Relaxed structures from a DFT study of CH3CC(O)CHC adsorbed on Ru(0001)

They can include metastable forms and reference structures, such as a clean host or a free molecule. Learned potentials proposed many of the starting structures, and made any amorphous part.

A slab (C5H4ORu64), relaxed in rev-vdW-DF2 with the first 32 atoms held:
74
Lattice="10.8425 0 0 -5.4212 9.3898 0 0 0 22.5" pbc="T T F"
Ru 0 1.565 6
Ru 2.711 1.565 6
Ru 5.421 1.565 6
Ru 8.132 1.565 6
Ru -1.355 3.912 6
Ru 1.355 3.912 6
Ru 4.066 3.912 6
Ru 6.777 3.912 6
Ru -2.711 6.26 6
Ru 0 6.26 6
Ru 2.711 6.26 6
Ru 5.421 6.26 6
Ru -4.066 8.607 6
Ru -1.355 8.607 6
Ru 1.355 8.607 6
Ru 4.066 8.607 6
Ru 1.355 0.783 8.138
Ru 4.066 0.783 8.138
Ru 6.777 0.783 8.138
Ru 9.487 0.783 8.138
Ru 0 3.13 8.138
Ru 2.711 3.13 8.138
Ru 5.421 3.13 8.138
Ru 8.132 3.13 8.138
Ru -1.355 5.477 8.138
Ru 1.355 5.477 8.138
Ru 4.066 5.477 8.138
Ru 6.777 5.477 8.138
Ru -2.711 7.825 8.138
Ru 0 7.825 8.138
Ru 2.711 7.825 8.138
Ru 5.421 7.825 8.138
Ru 6.792 3.91 10.245
Ru 0.006 1.566 10.277
Ru 2.718 1.56 10.27
Ru 5.432 1.557 10.266
Ru 8.124 1.576 10.268
Ru -1.356 3.914 10.268
Ru 1.363 3.904 10.275
Ru 4.06 3.919 10.265
Ru -2.703 6.252 10.266
Ru 0.015 6.259 10.273
Ru 2.711 6.259 10.273
Ru 5.434 6.255 10.268
Ru -4.059 8.603 10.261
Ru -1.344 8.604 10.271
Ru 1.364 8.604 10.26
Ru 4.072 8.598 10.275
Ru 1.378 0.775 12.322
Ru 4.07 0.762 12.325
Ru 0.017 3.147 12.333
Ru 2.694 3.123 12.33
Ru -1.319 5.482 12.327
Ru 1.353 5.469 12.329
Ru 4.036 5.498 12.325
Ru -2.712 7.824 12.336
Ru 0.009 7.834 12.33
Ru 2.711 7.793 12.322
Ru 5.451 7.786 12.324
Ru 6.774 0.746 12.403
Ru 9.496 0.78 12.358
Ru 5.366 3.106 12.368
Ru 6.772 5.571 12.409
Ru 8.173 3.083 12.483
C 6.781 4.022 13.614
C 7.805 1.642 14.015
H 9.778 0.47 14.274
C 5.982 3.281 14.518
C 8.915 0.987 14.816
C 6.635 2.012 14.927
H 5.239 3.721 15.188
H 8.494 0.186 15.446
H 9.423 1.731 15.452
O 6.353 1.374 15.933

A slab (C5H4ORu64), relaxed in rev-vdW-DF2 with the first 32 atoms held:
74
Lattice="10.8425 0 0 -5.4212 9.3898 0 0 0 22.5" pbc="T T F"
Ru 0 1.565 6
Ru 2.711 1.565 6
Ru 5.421 1.565 6
Ru 8.132 1.565 6
Ru -1.355 3.912 6
Ru 1.355 3.912 6
Ru 4.066 3.912 6
Ru 6.777 3.912 6
Ru -2.711 6.26 6
Ru 0 6.26 6
Ru 2.711 6.26 6
Ru 5.421 6.26 6
Ru -4.066 8.607 6
Ru -1.355 8.607 6
Ru 1.355 8.607 6
Ru 4.066 8.607 6
Ru 1.355 0.783 8.138
Ru 4.066 0.783 8.138
Ru 6.777 0.783 8.138
Ru 9.487 0.783 8.138
Ru 0 3.13 8.138
Ru 2.711 3.13 8.138
Ru 5.421 3.13 8.138
Ru 8.132 3.13 8.138
Ru -1.355 5.477 8.138
Ru 1.355 5.477 8.138
Ru 4.066 5.477 8.138
Ru 6.777 5.477 8.138
Ru -2.711 7.825 8.138
Ru 0 7.825 8.138
Ru 2.711 7.825 8.138
Ru 5.421 7.825 8.138
Ru -1.343 8.609 10.246
Ru 2.726 1.544 10.266
Ru 0.007 1.563 10.261
Ru 5.426 1.557 10.265
Ru 8.145 1.566 10.273
Ru -1.349 3.903 10.272
Ru 1.358 3.909 10.274
Ru 4.076 3.907 10.277
Ru 6.776 3.91 10.274
Ru -2.704 6.242 10.267
Ru 0.003 6.258 10.27
Ru 2.716 6.257 10.261
Ru 5.426 6.258 10.271
Ru -4.06 8.609 10.268
Ru 1.359 8.611 10.269
Ru 4.076 8.607 10.27
Ru 6.802 0.807 12.327
Ru 9.5 0.777 12.328
Ru -0.022 3.143 12.322
Ru 5.444 3.134 12.335
Ru 8.129 3.127 12.327
Ru -1.352 5.432 12.325
Ru 1.34 5.519 12.323
Ru 4.074 5.498 12.322
Ru 6.766 5.46 12.329
Ru 2.709 7.826 12.334
Ru 5.411 7.833 12.327
Ru 1.332 0.796 12.402
Ru 2.715 3.135 12.358
Ru -2.757 7.783 12.369
Ru 0.078 7.768 12.403
Ru 4.05 0.84 12.488
C -1.256 8.548 13.611
C 2.619 1.238 14.02
H 2.594 3.533 14.278
C -2.296 8.229 14.518
C 2.601 2.527 14.82
C 2.357 0.041 14.931
H -2.286 7.365 15.188
H 1.689 2.564 15.439
H 3.491 2.592 15.468
O 1.667 0.115 15.939

A slab (C5H4ORu64), relaxed in rev-vdW-DF2 with the first 32 atoms held:
74
Lattice="10.8425 0 0 -5.4212 9.3898 0 0 0 22.5" pbc="T T F"
Ru 0 1.565 6
Ru 2.711 1.565 6
Ru 5.421 1.565 6
Ru 8.132 1.565 6
Ru -1.355 3.912 6
Ru 1.355 3.912 6
Ru 4.066 3.912 6
Ru 6.777 3.912 6
Ru -2.711 6.26 6
Ru 0 6.26 6
Ru 2.711 6.26 6
Ru 5.421 6.26 6
Ru -4.066 8.607 6
Ru -1.355 8.607 6
Ru 1.355 8.607 6
Ru 4.066 8.607 6
Ru 1.355 0.783 8.138
Ru 4.066 0.783 8.138
Ru 6.777 0.783 8.138
Ru 9.487 0.783 8.138
Ru 0 3.13 8.138
Ru 2.711 3.13 8.138
Ru 5.421 3.13 8.138
Ru 8.132 3.13 8.138
Ru -1.355 5.477 8.138
Ru 1.355 5.477 8.138
Ru 4.066 5.477 8.138
Ru 6.777 5.477 8.138
Ru -2.711 7.825 8.138
Ru 0 7.825 8.138
Ru 2.711 7.825 8.138
Ru 5.421 7.825 8.138
Ru -1.345 3.921 10.249
Ru 6.798 3.916 10.241
Ru 0.002 1.565 10.273
Ru 2.716 1.559 10.277
Ru 5.444 1.554 10.284
Ru 8.126 1.575 10.28
Ru 1.368 3.904 10.27
Ru 4.062 3.916 10.264
Ru -2.71 6.255 10.262
Ru 0.009 6.264 10.276
Ru 2.71 6.261 10.272
Ru 5.435 6.255 10.27
Ru -4.063 8.601 10.259
Ru -1.348 8.607 10.266
Ru 1.362 8.602 10.269
Ru 4.066 8.605 10.279
Ru 1.358 0.771 12.316
Ru 4.028 0.771 12.329
Ru 2.693 3.123 12.328
Ru 5.365 3.111 12.347
Ru 0.031 3.158 12.323
Ru -1.33 5.471 12.321
Ru 1.352 5.469 12.325
Ru 4.037 5.496 12.322
Ru -2.725 7.815 12.33
Ru -0.006 7.795 12.32
Ru 2.716 7.776 12.325
Ru 5.438 7.793 12.324
Ru 9.503 0.773 12.375
Ru 8.201 3.159 12.446
Ru 6.764 5.556 12.425
Ru 6.699 0.678 12.499
C 6.772 4.005 13.636
C 8.046 1.727 13.902
H 9.978 0.604 14.322
C 6.639 1.772 14.425
C 6.022 3.102 14.453
O 6.073 0.64 14.675
C 9.065 1.083 14.814
H 5.252 3.363 15.182
H 8.604 0.285 15.416
H 9.52 1.855 15.458

A slab (C5H4ORu64), relaxed in rev-vdW-DF2 with the first 32 atoms held:
74
Lattice="10.8425 0 0 -5.4212 9.3898 0 0 0 22.5" pbc="T T F"
Ru 0 1.565 6
Ru 2.711 1.565 6
Ru 5.421 1.565 6
Ru 8.132 1.565 6
Ru -1.355 3.912 6
Ru 1.355 3.912 6
Ru 4.066 3.912 6
Ru 6.777 3.912 6
Ru -2.711 6.26 6
Ru 0 6.26 6
Ru 2.711 6.26 6
Ru 5.421 6.26 6
Ru -4.066 8.607 6
Ru -1.355 8.607 6
Ru 1.355 8.607 6
Ru 4.066 8.607 6
Ru 1.355 0.783 8.138
Ru 4.066 0.783 8.138
Ru 6.777 0.783 8.138
Ru 9.487 0.783 8.138
Ru 0 3.13 8.138
Ru 2.711 3.13 8.138
Ru 5.421 3.13 8.138
Ru 8.132 3.13 8.138
Ru -1.355 5.477 8.138
Ru 1.355 5.477 8.138
Ru 4.066 5.477 8.138
Ru 6.777 5.477 8.138
Ru -2.711 7.825 8.138
Ru 0 7.825 8.138
Ru 2.711 7.825 8.138
Ru 5.421 7.825 8.138
Ru 4.066 3.929 10.222
Ru 0.008 1.563 10.275
Ru 2.714 1.566 10.285
Ru 5.435 1.556 10.261
Ru 8.129 1.553 10.267
Ru -1.337 3.913 10.278
Ru 1.364 3.908 10.274
Ru 6.79 3.922 10.256
Ru 2.724 6.249 10.275
Ru -2.698 6.262 10.273
Ru 0 6.256 10.278
Ru 5.419 6.253 10.269
Ru -4.06 8.606 10.268
Ru -1.343 8.592 10.264
Ru 1.361 8.611 10.258
Ru 4.067 8.602 10.269
Ru 1.306 0.774 12.332
Ru 9.477 0.765 12.331
Ru 0.011 3.127 12.334
Ru 8.176 3.147 12.324
Ru -1.352 5.478 12.331
Ru 1.332 5.484 12.331
Ru 6.809 5.505 12.322
Ru -2.723 7.791 12.315
Ru 0.018 7.801 12.328
Ru 2.717 7.823 12.333
Ru 5.416 7.814 12.338
Ru 4.014 0.698 12.369
Ru 6.755 0.821 12.444
Ru 2.692 3.082 12.393
Ru 5.522 3.123 12.364
Ru 4.057 5.557 12.434
C 4.151 3.987 13.621
C 5.955 1.972 14.045
C 4.504 1.742 14.357
O 4.004 0.551 14.483
C 3.641 2.963 14.461
H 7.818 2.794 14.848
C 6.817 2.46 15.185
H 2.892 3.066 15.252
H 6.336 3.309 15.704
H 6.979 1.649 15.918

A slab (C5H4ORu64), relaxed in rev-vdW-DF2 with the first 32 atoms held:
74
Lattice="10.8425 0 0 -5.4212 9.3898 0 0 0 22.5" pbc="T T F"
Ru 0 1.565 6
Ru 2.711 1.565 6
Ru 5.421 1.565 6
Ru 8.132 1.565 6
Ru -1.355 3.912 6
Ru 1.355 3.912 6
Ru 4.066 3.912 6
Ru 6.777 3.912 6
Ru -2.711 6.26 6
Ru 0 6.26 6
Ru 2.711 6.26 6
Ru 5.421 6.26 6
Ru -4.066 8.607 6
Ru -1.355 8.607 6
Ru 1.355 8.607 6
Ru 4.066 8.607 6
Ru 1.355 0.783 8.138
Ru 4.066 0.783 8.138
Ru 6.777 0.783 8.138
Ru 9.487 0.783 8.138
Ru 0 3.13 8.138
Ru 2.711 3.13 8.138
Ru 5.421 3.13 8.138
Ru 8.132 3.13 8.138
Ru -1.355 5.477 8.138
Ru 1.355 5.477 8.138
Ru 4.066 5.477 8.138
Ru 6.777 5.477 8.138
Ru -2.711 7.825 8.138
Ru 0 7.825 8.138
Ru 2.711 7.825 8.138
Ru 5.421 7.825 8.138
Ru 6.788 3.896 10.241
Ru 5.415 6.274 10.246
Ru -4.056 8.612 10.248
Ru 0.009 1.56 10.275
Ru 2.72 1.557 10.276
Ru 5.431 1.57 10.281
Ru 8.124 1.563 10.272
Ru -1.349 3.897 10.254
Ru 1.364 3.912 10.272
Ru 4.091 3.902 10.277
Ru -2.691 6.273 10.262
Ru 0.015 6.251 10.261
Ru 2.704 6.26 10.27
Ru -1.366 8.606 10.283
Ru 1.371 8.601 10.284
Ru 4.071 8.605 10.273
Ru 1.369 0.773 12.332
Ru 4.07 0.819 12.343
Ru 6.791 0.759 12.334
Ru 9.478 0.796 12.336
Ru -0.008 3.134 12.331
Ru 2.747 3.136 12.336
Ru 1.377 5.442 12.329
Ru 4.027 5.505 12.322
Ru 6.74 5.543 12.297
Ru 0.011 7.829 12.343
Ru 2.753 7.829 12.331
Ru 5.413 7.837 12.325
Ru 5.389 3.105 12.437
Ru 8.214 3.104 12.409
Ru -1.321 5.514 12.373
Ru -2.678 7.781 12.431
C 6.866 3.958 13.603
C -1.879 6.606 14.067
H 0.018 7.858 14.323
C 6.813 5.121 14.431
C -0.794 7.292 14.886
C -2.846 5.907 14.976
H 5.925 5.259 15.06
H -0.234 6.566 15.497
H -1.221 8.06 15.552
O -2.741 6.02 16.193
